Relaxed surfaces of ScAuSn (F-43m)

Miller indices refer to the conventional cell with roughly a = 6.4 Å. A slab's termination, or an adsorbate's site, needn't be the most stable one. Unless it was free, the lattice is the bulk crystal's, which may come from another functional.

A (100) slab (10 Au, 10 Sc and 10 Sn atoms), relaxed in r2SCAN:
30
Lattice="6.4647 0 0 0 6.4647 0 0 0 31.0619" pbc="T T F"
Au 1.616 4.849 7.926
Sn 3.356 0.124 8.96
Sn 6.341 3.109 8.96
Sc 6.329 0.135 9.144
Sc 3.368 3.097 9.144
Au 1.616 1.616 10.71
Au 4.849 4.849 10.71
Sc 3.232 0 12.285
Sn 6.464 0.001 12.311
Sc 0 3.232 12.285
Sn 3.234 3.231 12.311
Au 4.849 1.616 13.916
Au 1.616 4.849 13.913
Sc 0.002 0 15.531
Sn 3.234 0 15.531
Sc 3.231 3.232 15.531
Sn 6.463 3.232 15.531
Au 1.616 1.616 17.149
Au 4.849 4.849 17.146
Sc 3.232 0 18.777
Sc 0 3.232 18.777
Sn 3.234 3.233 18.75
Sn 6.464 6.464 18.75
Au 4.849 1.616 20.352
Au 1.616 4.849 20.352
Sc 3.368 3.368 21.918
Sc 6.329 6.329 21.918
Sn 6.341 3.356 22.102
Sn 3.356 6.341 22.102
Au 1.616 1.616 23.136

A (100) slab (5 Au, 5 Sc and 5 Sn atoms), relaxed in r2SCAN with the first 6 atoms held:
15
Lattice="4.5713 0 0 0 4.5713 0 0 0 29.4457" pbc="T T F"
Au 2.286 0 12.299
Sc 0 0 13.915
Sn 2.286 2.286 13.915
Au 0 2.286 15.531
Sn 0 0 17.147
Sc 2.286 2.286 17.147
Sn 2.286 2.286 7.361
Sc 0 0 7.487
Au 0 2.286 9.095
Sn 0 0 10.691
Sc 2.286 2.286 10.665
Au 2.286 0 18.753
Sc 0 0 20.308
Sn 2.286 2.286 20.463
Au 0 2.286 21.833

A (111) slab (4 Au, 4 Sc and 4 Sn atoms), relaxed in r2SCAN with the first 6 atoms held:
12
Lattice="4.5713 0 0 -2.2856 3.9588 0 0 0 27.9635" pbc="T T F"
Sn 2.286 1.32 11.182
Au 0 0 12.116
Sc 0 2.639 13.049
Sn 0 0 14.915
Au 0 2.639 15.848
Sc 2.286 1.32 16.781
Sn 0 2.639 7.702
Au 2.286 1.32 8.382
Sc 0 0 9.276
Sn 0 2.639 18.645
Au 2.286 1.32 19.678
Sc 0 0 20.331

A (110) slab (7 Au, 7 Sc and 7 Sn atoms), relaxed in r2SCAN:
21
Lattice="4.5713 0 0 0 6.4647 0 0 0 28.6138" pbc="T T F"
Sn 0 3.376 7.207
Sc 0 0.034 7.547
Au 2.286 1.702 7.558
Sc 2.286 3.213 9.735
Au 0 4.817 9.745
Sn 2.286 6.415 9.722
Au 2.286 1.575 12.022
Sn 0 3.2 12.023
Sc 0 6.436 12.019
Sc 2.286 3.192 14.307
Au 0 4.816 14.307
Sn 2.286 6.421 14.307
Au 2.286 1.575 16.591
Sn 0 3.2 16.591
Sc 0 6.436 16.595
Sc 2.286 3.213 18.879
Au 0 4.817 18.869
Sn 2.286 6.415 18.892
Sc 0 0.034 21.066
Au 2.286 1.702 21.056
Sn 0 3.376 21.407

A (331) slab (10 Au, 10 Sc and 10 Sn atoms), relaxed in r2SCAN with the first 12 atoms held:
30
Lattice="4.5713 0 0 2.2856 9.9628 0 0 0 28.9896" pbc="T T F"
Sn 4.571 4.195 11.899
Au 2.286 2.622 12.27
Sc 4.571 1.049 12.641
Sn 2.286 7.865 13.382
Au 4.571 6.292 13.753
Sc 2.286 4.719 14.124
Sn 2.286 1.573 14.866
Au 0 0 15.236
Sc 4.571 8.39 15.607
Sn 4.571 5.244 16.349
Au 2.286 3.671 16.719
Sc 4.571 2.097 17.09
Sn 4.571 2.95 7.674
Au 2.286 1.539 7.993
Sc 2.286 9.83 8.261
Sn 2.286 6.887 8.696
Au 4.571 5.281 9.239
Sc 2.286 3.812 9.653
Sn 2.286 0.469 10.487
Au 2.286 8.867 10.813
Sc 4.571 7.292 11.109
Sn 2.286 8.947 17.866
Au 4.571 7.363 18.191
Sc 2.286 5.811 18.51
Sn 2.286 2.552 19.297
Au 4.571 0.983 19.82
Sc 4.571 9.398 20.13
Au 2.286 4.886 20.979
Sn 4.571 6.514 20.993
Sc 4.571 3.386 21.107
